Relaxed crystal structures

Hf10B5Se6 (P-3m1), relaxed in r2SCAN:
{"group": "P-3m1", "cell": {"a": 3.547, "c": 34.406}, "sites": [["B", "1a", 0, 0, 0], ["Hf", "2d", "1/3", "2/3", 0.0358], ["Se", "2d", "2/3", "1/3", 0.0906], ["Hf", "2d", "1/3", "2/3", 0.1454], ["B", "2c", 0, 0, 0.1813], ["Hf", "2d", "2/3", "1/3", 0.2172], ["Se", "2d", "1/3", "2/3", 0.2718], ["Hf", "2d", "2/3", "1/3", 0.3269], ["B", "2c", 0, 0, 0.3608], ["Hf", "2d", "1/3", "2/3", 0.4026], ["Se", "2d", "2/3", "1/3", 0.4503]]}

Hf13C8P3S3 (P3m1), relaxed in r2SCAN:
{"group": "P3m1", "cell": {"a": 3.387, "c": 41.011}, "sites": [["S", "1a", 0, 0, 0], ["Hf", "1b", "1/3", "2/3", 0.0379], ["C", "1c", "2/3", "1/3", 0.0702], ["Hf", "1a", 0, 0, 0.1016], ["C", "1b", "1/3", "2/3", 0.1358], ["Hf", "1c", "2/3", "1/3", 0.1647], ["P", "1a", 0, 0, 0.2078], ["Hf", "1c", "2/3", "1/3", 0.2508], ["C", "1b", "1/3", "2/3", 0.2815], ["Hf", "1a", 0, 0, 0.3105], ["S", "1c", "2/3", "1/3", 0.3544], ["Hf", "1a", 0, 0, 0.399], ["C", "1b", "1/3", "2/3", 0.4264], ["Hf", "1c", "2/3", "1/3", 0.4597], ["C", "1a", 0, 0, 0.493], ["Hf", "1b", "1/3", "2/3", 0.5215], ["P", "1c", "2/3", "1/3", 0.565], ["Hf", "1b", "1/3", "2/3", 0.6074], ["C", "1a", 0, 0, 0.6382], ["Hf", "1c", "2/3", "1/3", 0.6688], ["P", "1b", "1/3", "2/3", 0.7115], ["Hf", "1c", "2/3", "1/3", 0.7546], ["C", "1a", 0, 0, 0.7834], ["Hf", "1b", "1/3", "2/3", 0.8177], ["C", "1c", "2/3", "1/3", 0.8491], ["Hf", "1a", 0, 0, 0.8814], ["S", "1b", "1/3", "2/3", 0.9193]]}

Hf13C8N3S3 (P3m1), relaxed in r2SCAN:
{"group": "P3m1", "cell": {"a": 3.301, "c": 38.982}, "sites": [["S", "1a", 0, 0, 0], ["Hf", "1b", "1/3", "2/3", 0.041], ["C", "1c", "2/3", "1/3", 0.075], ["Hf", "1a", 0, 0, 0.109], ["C", "1b", "1/3", "2/3", 0.1447], ["Hf", "1c", "2/3", "1/3", 0.1766], ["N", "1a", 0, 0, 0.2111], ["Hf", "1b", "1/3", "2/3", 0.2466], ["C", "1c", "2/3", "1/3", 0.2778], ["Hf", "1a", 0, 0, 0.313], ["C", "1b", "1/3", "2/3", 0.3482], ["Hf", "1c", "2/3", "1/3", 0.3781], ["S", "1a", 0, 0, 0.4255], ["Hf", "1c", "2/3", "1/3", 0.4725], ["C", "1b", "1/3", "2/3", 0.5037], ["Hf", "1a", 0, 0, 0.5365], ["N", "1c", "2/3", "1/3", 0.5718], ["Hf", "1b", "1/3", "2/3", 0.6051], ["C", "1a", 0, 0, 0.6385], ["Hf", "1c", "2/3", "1/3", 0.6718], ["N", "1b", "1/3", "2/3", 0.7058], ["Hf", "1a", 0, 0, 0.7406], ["C", "1c", "2/3", "1/3", 0.7726], ["Hf", "1b", "1/3", "2/3", 0.8081], ["C", "1a", 0, 0, 0.8421], ["Hf", "1c", "2/3", "1/3", 0.8762], ["S", "1b", "1/3", "2/3", 0.9171]]}

Hf6C4S3 (P3m1), relaxed in r2SCAN:
{"group": "P3m1", "cell": {"a": 3.369, "c": 20.34}, "sites": [["S", "1a", 0, 0, 0], ["Hf", "1b", "1/3", "2/3", 0.0764], ["C", "1c", "2/3", "1/3", 0.1441], ["Hf", "1a", 0, 0, 0.2016], ["S", "1b", "1/3", "2/3", 0.2908], ["Hf", "1a", 0, 0, 0.3808], ["C", "1c", "2/3", "1/3", 0.4358], ["Hf", "1b", "1/3", "2/3", 0.5058], ["C", "1a", 0, 0, 0.5689], ["Hf", "1c", "2/3", "1/3", 0.6335], ["C", "1b", "1/3", "2/3", 0.7001], ["Hf", "1a", 0, 0, 0.7634], ["S", "1c", "2/3", "1/3", 0.8412]]}

Hf19C11P5S4 (P3m1), relaxed in r2SCAN:
{"group": "P3m1", "cell": {"a": 3.39, "c": 59.034}, "sites": [["S", "1a", 0, 0, 0], ["Hf", "1b", "1/3", "2/3", 0.0265], ["C", "1c", "2/3", "1/3", 0.0485], ["Hf", "1a", 0, 0, 0.0712], ["C", "1b", "1/3", "2/3", 0.0935], ["Hf", "1c", "2/3", "1/3", 0.1151], ["C", "1a", 0, 0, 0.1392], ["Hf", "1b", "1/3", "2/3", 0.1581], ["S", "1c", "2/3", "1/3", 0.1889], ["Hf", "1b", "1/3", "2/3", 0.2196], ["C", "1a", 0, 0, 0.2396], ["Hf", "1c", "2/3", "1/3", 0.261], ["P", "1b", "1/3", "2/3", 0.2908], ["Hf", "1c", "2/3", "1/3", 0.3204], ["C", "1a", 0, 0, 0.3418], ["Hf", "1b", "1/3", "2/3", 0.3629], ["P", "1c", "2/3", "1/3", 0.3929], ["Hf", "1b", "1/3", "2/3", 0.4215], ["P", "1a", 0, 0, 0.4501], ["Hf", "1b", "1/3", "2/3", 0.4801], ["C", "1c", "2/3", "1/3", 0.5012], ["Hf", "1a", 0, 0, 0.5226], ["P", "1b", "1/3", "2/3", 0.5522], ["Hf", "1a", 0, 0, 0.5819], ["C", "1c", "2/3", "1/3", 0.6031], ["Hf", "1b", "1/3", "2/3", 0.6245], ["P", "1a", 0, 0, 0.6541], ["Hf", "1b", "1/3", "2/3", 0.6839], ["C", "1c", "2/3", "1/3", 0.7053], ["Hf", "1a", 0, 0, 0.7254], ["S", "1b", "1/3", "2/3", 0.756], ["Hf", "1a", 0, 0, 0.7868], ["C", "1c", "2/3", "1/3", 0.8057], ["Hf", "1b", "1/3", "2/3", 0.8298], ["C", "1a", 0, 0, 0.8514], ["Hf", "1c", "2/3", "1/3", 0.8737], ["C", "1b", "1/3", "2/3", 0.8965], ["Hf", "1a", 0, 0, 0.9184], ["S", "1c", "2/3", "1/3", 0.9449]]}
